Relaxed structures: I4/mmm NbGa3(001) on Fm-3m Rh(100)

1 cell of NbGa3(001) on 2 of Rh(100), with [010] along [001]; the film is strained by +0.4% and +0.4% in the plane and −0.1% along its normal. The learned potential PET-MAD placed the film on the substrate, for up to three pairs of terminations. DFT then relaxed up to 6 Å on each side of the interface, with the rest of the substrate held and the rest of the film rigid, and the same atoms of each slab alone.

The interface (9 Ga, 3 Nb and 14 Rh atoms), relaxed in r2SCAN+rVV10:
26
Lattice="2.6831 2.6831 0 -2.6831 2.6831 0 0 0 38.4" pbc="T T F"
Rh -2.678 2.68 7.067
Rh 0.005 2.68 7.067
Rh -1.34 1.339 8.875
Rh -1.34 4.022 8.875
Rh -2.683 2.683 10.768
Rh 0.001 2.683 10.768
Rh -1.342 1.342 12.663
Rh 1.342 1.342 12.663
Rh 0 0 14.556
Rh 0 2.683 14.556
Rh -1.342 1.342 16.447
Rh 1.341 1.342 16.396
Rh -0.001 0 18.344
Rh -0.001 2.683 18.344
Ga -1.342 1.342 20.094
Nb 1.341 1.342 20.412
Ga -0.001 2.684 22.614
Ga 2.682 2.684 22.614
Ga 1.34 1.342 24.814
Nb 1.34 4.025 24.8
Ga -0.001 0.002 27.005
Ga -0.002 2.685 27.005
Nb 1.338 1.34 29.103
Ga 1.339 4.024 29.244
Ga -0.005 2.687 31.409
Ga 2.681 2.682 31.407

The strained slab of I4/mmm NbGa3(001) alone (9 Ga and 3 Nb atoms), relaxed in r2SCAN+rVV10:
12
Lattice="2.6831 2.6831 0 -2.6831 2.6831 0 0 0 25.6" pbc="T T F"
Ga 1.337 4.025 7.069
Nb 1.337 1.343 7.538
Ga -0.005 2.685 9.56
Ga 2.678 2.685 9.56
Ga 1.336 1.343 11.745
Nb 1.336 4.026 11.83
Ga -0.005 2.685 14.015
Ga 2.678 2.685 14.015
Nb 1.334 1.34 16.113
Ga 1.335 4.025 16.255
Ga -0.008 2.687 18.42
Ga 2.677 2.682 18.417

The interface (9 Ga, 3 Nb and 14 Rh atoms), relaxed in r2SCAN+rVV10:
26
Lattice="2.6831 2.6831 0 -2.6831 2.6831 0 0 0 38.4" pbc="T T F"
Rh -2.678 2.68 7.109
Rh 0.005 2.68 7.109
Rh -1.34 1.339 8.917
Rh -1.34 4.022 8.917
Rh -2.683 2.683 10.81
Rh 0.001 2.683 10.81
Rh -1.342 1.342 12.705
Rh 1.342 1.342 12.705
Rh 0 2.683 14.595
Rh 2.683 2.683 14.607
Rh 1.341 1.341 16.459
Rh 1.341 4.024 16.459
Rh 2.682 2.683 18.346
Rh -0.001 2.683 18.442
Ga 1.34 1.341 20.102
Ga 1.34 4.024 20.102
Nb -0.002 2.682 22.225
Ga 2.681 2.682 22.324
Ga 1.338 1.34 24.471
Ga 1.338 4.023 24.471
Nb 2.68 2.681 26.578
Ga -0.003 2.682 26.717
Ga 1.341 1.341 28.823
Ga 1.341 4.023 28.825
Nb -0.001 2.681 30.85
Ga 0.001 5.359 31.346

The strained slab of I4/mmm NbGa3(001) alone (9 Ga and 3 Nb atoms), relaxed in r2SCAN+rVV10:
12
Lattice="2.6831 2.6831 0 -2.6831 2.6831 0 0 0 25.6" pbc="T T F"
Ga 1.333 1.337 7.137
Ga 1.333 4.02 7.136
Ga 2.674 2.679 9.273
Nb -0.009 2.679 9.389
Ga 1.332 1.336 11.559
Ga 1.332 4.019 11.558
Nb 2.673 2.679 13.714
Ga -0.01 2.679 13.853
Ga 1.335 1.339 15.959
Ga 1.334 4.021 15.961
Nb -0.008 2.678 17.986
Ga -0.005 5.357 18.482
